Relaxed point defects in Sc4Hf3O12 (P-1)

Each is one defect in a periodic cell, named by the atoms that it adds and removes. Nearby atoms may have rearranged, and its site needn't be the most stable one. Unless it was free, the lattice is the bulk crystal's, which may come from another functional.

One interstitial Ga atom (GaHf18O72Sc24, charge +3), loosely relaxed in r2SCAN:
115
Lattice="-7.1892 6.068 -0.0024 1.984 2.3596 -11.8184 -4.0895 -12.127 0.0025" pbc="T T T"
O -2.884 -8.694 -11.592
O -1.679 -1.292 -11.382
O -7.954 -1.113 -11.415
O -4.925 3.353 -11.408
O -2.712 4.726 -11.39
O -3.901 -2.739 -11.341
Sc 0.364 -1.905 -11.154
Sc -5.787 -1.808 -11.217
Sc -0.827 3.883 -11.176
O -5.939 -4.542 -10.767
O -0.761 1.679 -10.767
Hf -4.847 1.33 -10.664
Hf 1.28 1.29 -10.743
O -6.897 1.697 -10.718
Hf -3.922 -4.642 -10.492
O -3.198 -6.537 -9.976
O -5.553 5.548 -9.958
O -4.509 -0.541 -9.936
Sc -2.725 -1.687 -9.658
Sc -3.831 4.337 -9.696
O -8.597 -3.859 -9.546
Sc -8.604 -1.774 -9.513
O -3.439 2.26 -9.484
O -2.477 -3.78 -9.313
O -6.484 -2.262 -9.26
O -0.252 -2.233 -9.167
O -1.189 3.799 -9.16
Hf -6.727 -4.312 -8.877
Hf -1.543 1.812 -8.828
Hf -7.686 1.861 -8.828
O -7.061 -6.28 -8.505
O -4.715 -4.779 -8.482
O -1.88 -0.194 -8.46
O -7.894 -0.191 -8.394
O 0.419 1.335 -8.398
O -5.713 1.367 -8.436
Sc -4.368 -6.881 -8.052
Sc -5.538 -0.74 -8.052
Sc -6.544 5.318 -8.03
O -2.592 -8.013 -7.785
O -3.762 -1.925 -7.785
O -4.78 4.147 -7.79
Sc -3.388 -3.808 -7.052
O -7.47 -4.116 -6.967
O -2.355 1.983 -6.966
Sc -4.483 2.259 -7.009
O -1.258 -4.11 -6.924
Sc -9.613 -3.843 -6.945
Hf -7.658 -6.655 -6.57
Hf -2.551 -0.633 -6.563
Hf -8.638 -0.618 -6.519
O -5.592 -7.357 -6.428
O -3.319 -5.879 -6.383
O -6.633 -1.358 -6.367
O -0.492 -1.293 -6.357
O -4.398 0.196 -6.365
O -5.42 6.263 -6.306
O -4.909 -3.897 -5.517
O -2.647 -2.41 -5.464
O -5.929 2.168 -5.46
O -3.696 3.724 -5.457
O -3.911 -9.951 -5.434
O -8.827 -2.404 -5.392
Hf -6.761 -3.106 -5.25
Hf -0.587 -3.07 -5.257
Hf -1.692 2.984 -5.304
Sc -4.805 -5.919 -4.874
O -6.949 -5.643 -4.854
O -7.973 0.383 -4.857
O -1.882 0.407 -4.896
Sc -5.845 0.106 -4.816
Sc 0.248 0.104 -4.767
O -4.638 -7.817 -4.034
O -5.549 -1.781 -4.034
O -6.565 4.289 -4.038
Sc -2.861 -8.949 -3.766
Sc -3.787 -2.952 -3.793
Sc -4.788 3.104 -3.772
O -3.558 -5.036 -3.422
O -1.257 -3.508 -3.361
O -4.616 0.997 -3.388
O -2.438 2.558 -3.43
O -9.703 -4.983 -3.339
O -7.359 -3.481 -3.315
Hf -1.596 -5.515 -2.993
Hf -2.643 0.504 -2.994
Hf -7.692 -5.449 -2.944
O -2.89 -1.469 -2.654
O -9.141 -1.434 -2.663
O -7.935 -7.498 -2.561
O -0.662 0.076 -2.51
Sc -5.815 -7.986 -2.309
O -5.821 -5.901 -2.278
O -6.89 0.106 -2.336
Sc -7.6 4.051 -2.166
Sc -6.498 -1.971 -2.127
O -4.777 -3.183 -1.865
O -5.817 2.906 -1.888
O -4.034 -9.295 -1.845
Hf -10.496 -5.121 -1.33
Hf -5.481 1.035 -1.158
O -2.377 -5.381 -1.054
O -8.479 -5.218 -1.054
Hf -4.418 -4.993 -1.079
O -3.431 0.671 -1.105
Sc -3.503 -1.798 -0.666
Sc -8.631 -7.954 -0.604
Sc -9.5 -1.516 -0.645
O -6.428 5.103 -0.484
O -6.465 -8.647 -0.407
O -7.616 -2.36 -0.432
O -1.46 -2.41 -0.439
O -5.403 -0.987 -0.414
O -4.346 -7.137 -0.23
Ga -4.607 -9.095 -0.001

One interstitial Ga atom (GaHf18O72Sc24, charge +1), loosely relaxed in r2SCAN:
115
Lattice="-7.1892 6.068 -0.0024 1.984 2.3596 -11.8184 -4.0895 -12.127 0.0025" pbc="T T T"
O -1.686 -1.307 -11.485
O -2.895 -8.755 -11.357
O -4.898 3.34 -11.396
O -2.721 4.807 -11.373
O -7.816 -1.291 -11.34
Sc -5.716 -1.92 -11.242
Sc 0.399 -1.897 -11.234
Sc -0.688 4.266 -11.17
Hf -3.788 -4.675 -10.968
O -6.872 1.559 -10.761
O -5.939 -4.571 -10.687
Hf -4.849 1.258 -10.716
Hf 1.196 1.288 -10.7
O -0.844 1.524 -10.746
O -3.521 -6.472 -9.926
O -4.47 -0.564 -9.893
O -5.526 5.533 -9.936
O -2.252 -3.943 -9.791
Sc -1.814 -7.725 -9.704
Sc -2.485 -1.725 -9.73
Sc -3.817 4.289 -9.715
O -3.484 2.217 -9.462
O -8.71 -3.787 -9.431
O -0.319 -2.226 -9.243
O -1.228 3.799 -9.177
Ga -4.551 -3.052 -9.058
O -6.352 -2.356 -9.047
Hf -6.912 -4.384 -8.886
Hf -7.706 1.817 -8.89
Hf -1.575 1.83 -8.861
O -7.016 -6.344 -8.46
O -7.943 -0.226 -8.453
O -1.898 -0.214 -8.432
O 0.384 1.311 -8.437
O -5.741 1.375 -8.409
Sc -6.554 5.297 -8.052
Sc -4.507 -6.79 -8.019
O -4.886 -4.641 -8.032
Sc -5.626 -0.637 -8.006
O -2.719 -7.944 -7.786
O -4.795 4.109 -7.79
O -3.732 -2.045 -7.671
O -7.53 -4.12 -6.955
O -1.33 -4.09 -6.978
Sc -9.636 -3.808 -7.032
Sc -4.456 2.246 -6.997
O -2.339 1.956 -6.945
Sc -3.421 -3.897 -6.655
Hf -8.674 -0.622 -6.55
Hf -7.683 -6.703 -6.538
Hf -2.526 -0.626 -6.531
O -5.629 -7.36 -6.352
O -0.504 -1.34 -6.384
O -4.4 0.174 -6.364
O -5.449 6.244 -6.385
O -6.655 -1.311 -6.347
O -3.337 -5.908 -6.236
O -3.886 -9.973 -5.501
O -8.82 -2.381 -5.45
O -5.929 2.175 -5.463
O -2.638 -2.397 -5.36
O -3.691 3.671 -5.442
O -4.942 -3.91 -5.291
Hf -6.81 -3.107 -5.255
Hf -1.632 2.976 -5.276
Hf -0.584 -3.1 -5.234
O -7.04 -5.633 -4.894
O -1.849 0.386 -4.863
O -7.987 0.461 -4.893
Sc -5.864 0.147 -4.752
Sc 0.301 0.124 -4.81
Sc -4.901 -5.964 -4.683
O -4.471 -7.875 -4.065
O -5.606 -1.745 -4.039
O -6.594 4.31 -4.048
Sc -2.701 -9.018 -3.752
Sc -4.818 3.15 -3.751
Sc -3.84 -2.864 -3.716
O -9.67 -5.034 -3.462
O -3.489 -4.979 -3.364
O -4.547 1.064 -3.384
O -2.268 2.58 -3.376
O -7.442 -3.485 -3.35
O -1.177 -3.488 -3.315
Hf -8.71 0.571 -2.954
Hf -7.741 -5.514 -2.947
Hf -2.583 0.576 -2.927
O -8.027 -7.487 -2.64
O -5.729 -5.962 -2.636
O -8.968 -1.434 -2.623
O -2.871 -1.412 -2.613
O -6.783 0.176 -2.41
O -0.658 0.167 -2.353
Sc -5.462 -8.052 -2.207
Sc -6.588 -1.933 -2.15
Sc -7.581 4.124 -2.127
O -3.715 -9.246 -1.888
O -4.823 -3.115 -1.919
O -5.83 2.935 -1.869
Hf -4.343 -4.995 -1.314
O -8.55 -5.35 -1.056
O -2.271 -5.308 -1.071
Hf -10.578 -4.992 -1.057
Hf -5.408 1.09 -1.118
O -3.361 0.797 -1.039
Sc -3.522 -1.797 -0.659
Sc -8.655 -7.835 -0.649
O -4.322 -7.032 -0.643
Sc -9.607 -1.806 -0.645
O -6.569 -8.459 -0.516
O -5.413 -0.957 -0.451
O -7.577 -2.458 -0.44
O -1.459 -2.413 -0.436
O -6.474 5.102 -0.381
O -5.962 -5.135 -0.106

One interstitial Ga atom (GaHf18O72Sc24, charge -1), loosely relaxed in r2SCAN:
115
Lattice="-7.1892 6.068 -0.0024 1.984 2.3596 -11.8184 -4.0895 -12.127 0.0025" pbc="T T T"
O -2.826 -8.809 -11.392
O -3.879 -2.765 -11.371
O -7.821 -1.29 -11.419
O -1.684 -1.319 -11.373
O -4.895 3.317 -11.436
O -2.693 4.81 -11.447
Sc 0.363 -1.956 -11.169
Sc -5.769 -1.899 -11.183
Sc -0.606 4.213 -11.193
O -5.906 -4.495 -10.767
O -0.748 1.537 -10.796
O -6.985 1.686 -10.77
Hf -3.843 -4.765 -10.665
Hf -4.909 1.281 -10.73
Hf 1.293 1.255 -10.743
O -4.484 -0.612 -10.01
O -5.516 5.492 -9.975
O -3.397 -6.609 -9.944
Sc -3.751 4.39 -9.797
Sc -8.843 -1.77 -9.71
Sc -2.757 -1.733 -9.668
O -8.59 -3.91 -9.492
O -3.419 2.303 -9.475
O -2.444 -3.833 -9.376
O -6.453 -2.276 -9.243
O -0.272 -2.216 -9.179
O -1.152 3.777 -9.229
Hf -6.68 -4.276 -8.904
Hf -1.463 1.798 -8.928
O -5.579 1.274 -8.775
Hf -7.671 1.853 -8.812
O -6.915 -6.3 -8.556
O -8.056 -0.185 -8.569
O -4.699 -4.751 -8.462
O -2.022 -0.146 -8.547
O 0.44 1.245 -8.428
Sc -4.374 -6.868 -8.059
Sc -5.596 -0.774 -8.06
Sc -6.477 5.236 -8.026
O -4.644 4.241 -7.875
O -2.601 -8.077 -7.811
O -3.774 -1.854 -7.732
Sc -4.239 2.345 -7.441
Sc -3.485 -3.797 -7.075
O -7.44 -4.342 -6.964
Sc -9.575 -3.877 -7.002
O -2.223 1.925 -7.006
O -1.485 -3.919 -6.811
Hf -7.577 -6.607 -6.615
Hf -8.526 -0.72 -6.575
Hf -2.626 -0.397 -6.592
Ga -6.486 1.473 -6.55
O -6.616 -1.699 -6.496
O -5.617 -7.389 -6.403
O -3.284 -5.951 -6.421
O -0.601 -1.037 -6.394
O -4.478 0.456 -6.356
O -5.397 6.209 -6.291
O -3.893 -9.918 -5.495
O -4.831 -3.951 -5.482
O -8.771 -2.584 -5.463
O -3.733 3.609 -5.51
O -2.749 -2.078 -5.342
Hf -6.759 -3.282 -5.226
Hf -0.785 -2.744 -5.238
Hf -1.714 2.935 -5.22
Sc -4.722 -5.99 -4.887
O -6.893 -5.623 -4.843
Sc 0.28 0.241 -4.796
O -1.892 0.613 -4.844
O -8.143 -0.046 -4.733
O -6.429 2.005 -4.721
Sc -5.99 -0.001 -4.496
O -4.569 -7.857 -4.043
O -5.587 -1.915 -4.012
O -6.676 4.426 -4.042
Sc -2.742 -8.97 -3.755
Sc -4.884 3.095 -3.782
Sc -3.734 -2.965 -3.731
O -3.588 -5.097 -3.369
O -9.708 -4.984 -3.37
O -1.479 -3.451 -3.399
O -7.443 -3.517 -3.273
O -4.569 0.993 -3.286
O -2.357 2.624 -3.292
Hf -7.731 -5.536 -2.933
Hf -1.604 -5.517 -2.947
Hf -2.598 0.575 -2.898
O -8.114 -7.499 -2.662
O -9.133 -1.434 -2.566
O -2.926 -1.401 -2.578
O -6.826 0.085 -2.406
O -5.856 -5.948 -2.266
O -0.685 0.152 -2.349
Sc -5.505 -8.024 -2.112
Sc -6.527 -2.029 -2.103
Sc -7.61 4.107 -2.126
O -3.81 -9.231 -1.873
O -4.785 -3.19 -1.859
O -5.9 2.888 -1.91
Hf -5.391 1.058 -1.151
O -8.499 -5.332 -1.05
O -2.353 -5.293 -1.059
Hf -10.543 -4.986 -1.131
Hf -4.403 -5.03 -1.089
O -3.336 0.819 -1.021
Sc -8.623 -7.846 -0.67
Sc -3.503 -1.865 -0.631
Sc -9.678 -1.795 -0.612
O -1.443 -2.478 -0.456
O -5.368 -0.974 -0.458
O -6.448 5.077 -0.462
O -6.566 -8.454 -0.429
O -4.362 -7.046 -0.383
O -7.623 -2.396 -0.423

One interstitial Ga atom (GaHf18O72Sc24, atomic moments summing to 0.7 μB), loosely relaxed in r2SCAN:
115
Lattice="-7.1892 6.068 -0.0024 1.984 2.3596 -11.8184 -4.0895 -12.127 0.0025" pbc="T T T"
O -2.829 -8.803 -11.383
O -3.882 -2.763 -11.373
O -7.825 -1.286 -11.412
O -1.683 -1.314 -11.369
O -4.904 3.315 -11.422
O -2.706 4.806 -11.427
Sc -5.772 -1.905 -11.19
Sc 0.365 -1.937 -11.179
Sc -0.618 4.206 -11.184
O -5.914 -4.504 -10.761
O -0.757 1.552 -10.794
O -6.994 1.664 -10.805
Hf -3.861 -4.775 -10.683
Hf -4.912 1.28 -10.735
Hf 1.287 1.268 -10.732
O -4.481 -0.606 -9.996
O -5.524 5.498 -9.969
O -3.407 -6.608 -9.94
Sc -3.774 4.379 -9.774
Sc -1.668 -7.845 -9.713
Sc -2.758 -1.729 -9.674
O -8.593 -3.902 -9.48
O -3.433 2.287 -9.451
O -2.465 -3.838 -9.392
O -6.446 -2.281 -9.246
O -0.242 -2.256 -9.177
O -1.166 3.781 -9.217
Hf -6.682 -4.285 -8.893
Hf -7.723 1.819 -8.917
Hf -1.472 1.805 -8.928
O -5.61 1.284 -8.77
O -6.953 -6.311 -8.541
O -8.083 -0.194 -8.546
O -1.969 -0.169 -8.537
O -4.703 -4.751 -8.438
O 0.438 1.262 -8.436
Sc -4.383 -6.864 -8.056
Sc -5.559 -0.817 -8.078
Sc -6.51 5.267 -8.051
O -2.625 -8.084 -7.802
O -4.71 4.198 -7.846
O -3.753 -1.873 -7.74
Sc -4.25 2.298 -7.423
Sc -3.449 -3.808 -7.066
O -7.445 -4.332 -6.959
Sc -9.576 -3.891 -7.007
O -2.237 1.91 -7.001
O -1.379 -3.818 -6.85
Hf -7.594 -6.63 -6.603
Hf -8.557 -0.785 -6.569
Hf -2.605 -0.412 -6.589
Ga -6.592 1.32 -6.583
O -6.623 -1.698 -6.516
O -5.608 -7.385 -6.401
O -3.254 -5.925 -6.415
O -0.569 -1.067 -6.372
O -4.467 0.406 -6.371
O -5.403 6.215 -6.303
O -3.891 -9.921 -5.493
O -4.825 -3.943 -5.485
O -8.774 -2.578 -5.456
O -3.727 3.611 -5.514
O -2.75 -2.096 -5.337
Hf -6.748 -3.28 -5.239
Hf -0.794 -2.731 -5.173
Hf -1.706 2.939 -5.224
Sc -4.736 -5.986 -4.884
O -6.327 2.104 -4.894
O -6.898 -5.63 -4.847
O -8.104 0.024 -4.764
Sc 0.289 0.24 -4.793
O -1.884 0.594 -4.842
Sc -5.951 0.038 -4.432
O -4.566 -7.853 -4.043
O -5.581 -1.878 -4.021
O -6.679 4.436 -4.003
Sc -2.757 -8.978 -3.755
Sc -4.849 3.124 -3.766
Sc -3.747 -2.956 -3.725
O -3.584 -5.089 -3.381
O -9.703 -4.98 -3.37
O -1.449 -3.457 -3.371
O -7.415 -3.516 -3.284
O -4.567 1.027 -3.281
O -2.359 2.626 -3.302
Hf -1.621 -5.526 -2.95
Hf -7.724 -5.524 -2.931
Hf -2.587 0.579 -2.893
O -8.091 -7.492 -2.648
O -9.108 -1.441 -2.588
O -2.923 -1.398 -2.581
O -6.818 0.109 -2.422
O -5.845 -5.941 -2.277
O -0.686 0.167 -2.334
Sc -5.516 -8.017 -2.117
Sc -6.535 -2.028 -2.103
Sc -7.597 4.12 -2.097
O -3.805 -9.225 -1.875
O -4.788 -3.183 -1.861
O -5.889 2.897 -1.904
O -2.354 -5.286 -1.065
Hf -10.541 -4.982 -1.121
Hf -4.406 -5.026 -1.087
Hf -5.392 1.07 -1.128
O -8.498 -5.326 -1.048
O -3.343 0.82 -1.02
Sc -8.627 -7.848 -0.66
Sc -3.507 -1.854 -0.631
Sc -9.685 -1.812 -0.639
O -5.378 -0.969 -0.457
O -6.45 5.082 -0.453
O -6.572 -8.462 -0.43
O -4.365 -7.047 -0.39
O -1.45 -2.464 -0.443
O -7.621 -2.404 -0.424

One interstitial Ga atom (GaHf18O72Sc24, charge +2, atomic moments summing to 0.8 μB), loosely relaxed in r2SCAN:
115
Lattice="-7.1892 6.068 -0.0024 1.984 2.3596 -11.8184 -4.0895 -12.127 0.0025" pbc="T T T"
Ga -2.56 -6.723 -11.753
O -2.878 -8.698 -11.558
O -3.892 -2.741 -11.377
O -7.827 -1.399 -11.446
O -1.679 -1.27 -11.401
O -4.917 3.347 -11.382
O -2.707 4.76 -11.377
Sc -5.778 -1.857 -11.22
Sc 0.372 -1.887 -11.158
Sc -0.803 3.951 -11.1
O -5.923 -4.53 -10.757
Hf -4.877 1.302 -10.679
Hf 1.285 1.295 -10.735
O -6.925 1.649 -10.736
O -0.758 1.694 -10.75
Hf -3.902 -4.688 -10.568
O -3.509 -6.689 -9.909
O -4.51 -0.562 -9.944
O -5.536 5.547 -9.947
Sc -2.734 -1.72 -9.692
Sc -3.783 4.308 -9.674
O -8.602 -3.877 -9.509
Sc -8.638 -1.801 -9.523
O -2.461 -3.822 -9.417
O -3.489 2.201 -9.441
O -6.484 -2.265 -9.218
O -0.244 -2.253 -9.182
O -1.354 3.778 -9.114
Hf -6.706 -4.301 -8.861
Hf -7.711 1.834 -8.851
Hf -1.567 1.78 -8.829
O -7.044 -6.273 -8.464
O -4.706 -4.745 -8.472
O -1.888 -0.226 -8.477
O -7.987 -0.197 -8.421
O -5.749 1.322 -8.426
O 0.399 1.321 -8.386
Sc -5.519 -0.767 -8.052
Sc -4.439 -6.878 -8.031
Sc -6.536 5.302 -8.041
O -2.634 -8.022 -7.772
O -3.746 -1.943 -7.791
O -4.776 4.118 -7.791
O -7.474 -4.047 -6.976
Sc -9.612 -3.843 -6.961
Sc -3.42 -3.816 -7.012
Sc -4.477 2.223 -7.03
O -1.291 -4.102 -6.942
O -2.343 1.919 -6.938
Hf -7.661 -6.707 -6.561
Hf -2.536 -0.625 -6.565
Hf -8.679 -0.602 -6.526
O -5.615 -7.385 -6.375
O -3.359 -5.877 -6.353
O -6.654 -1.314 -6.373
O -0.488 -1.299 -6.362
O -4.396 0.178 -6.362
O -5.414 6.25 -6.316
O -4.924 -3.881 -5.49
O -2.65 -2.399 -5.451
O -5.936 2.17 -5.478
O -3.693 3.668 -5.455
O -3.89 -9.962 -5.429
O -8.835 -2.377 -5.396
Hf -6.779 -3.068 -5.26
Hf -0.594 -3.079 -5.261
Hf -1.667 2.964 -5.278
O -6.979 -5.633 -4.908
O -7.987 0.418 -4.865
O -1.867 0.391 -4.871
Sc -4.838 -5.903 -4.796
Sc -5.852 0.13 -4.812
Sc 0.256 0.107 -4.766
O -4.58 -7.816 -4.028
O -5.574 -1.753 -4.042
O -6.552 4.295 -4.041
Sc -3.805 -2.904 -3.78
Sc -4.787 3.111 -3.766
Sc -2.818 -8.949 -3.75
O -3.525 -4.978 -3.404
O -4.583 1.024 -3.401
O -2.346 2.567 -3.389
O -9.705 -4.986 -3.337
O -7.405 -3.465 -3.341
O -1.22 -3.484 -3.349
Hf -7.696 -5.458 -2.991
Hf -1.572 -5.488 -2.976
Hf -2.61 0.541 -2.954
O -9.106 -1.408 -2.657
O -7.89 -7.506 -2.598
O -2.88 -1.446 -2.637
O -5.781 -5.815 -2.472
O -0.645 0.088 -2.467
Sc -5.721 -7.915 -2.274
O -6.855 0.142 -2.349
Sc -7.586 4.076 -2.153
Sc -6.537 -1.954 -2.13
O -4.805 -3.118 -1.885
O -5.796 2.923 -1.88
O -3.936 -9.274 -1.805
Hf -10.438 -5.119 -1.282
O -8.409 -5.329 -1.088
Hf -4.398 -4.959 -1.132
O -3.42 0.709 -1.074
Hf -5.461 1.058 -1.126
O -2.343 -5.347 -1.05
Sc -3.508 -1.771 -0.661
Sc -9.577 -1.556 -0.651
Sc -8.596 -7.919 -0.625
O -4.446 -6.972 -0.56
O -6.411 5.097 -0.458
O -6.448 -8.61 -0.419
O -7.636 -2.378 -0.443
O -1.455 -2.395 -0.43
O -5.415 -0.972 -0.405
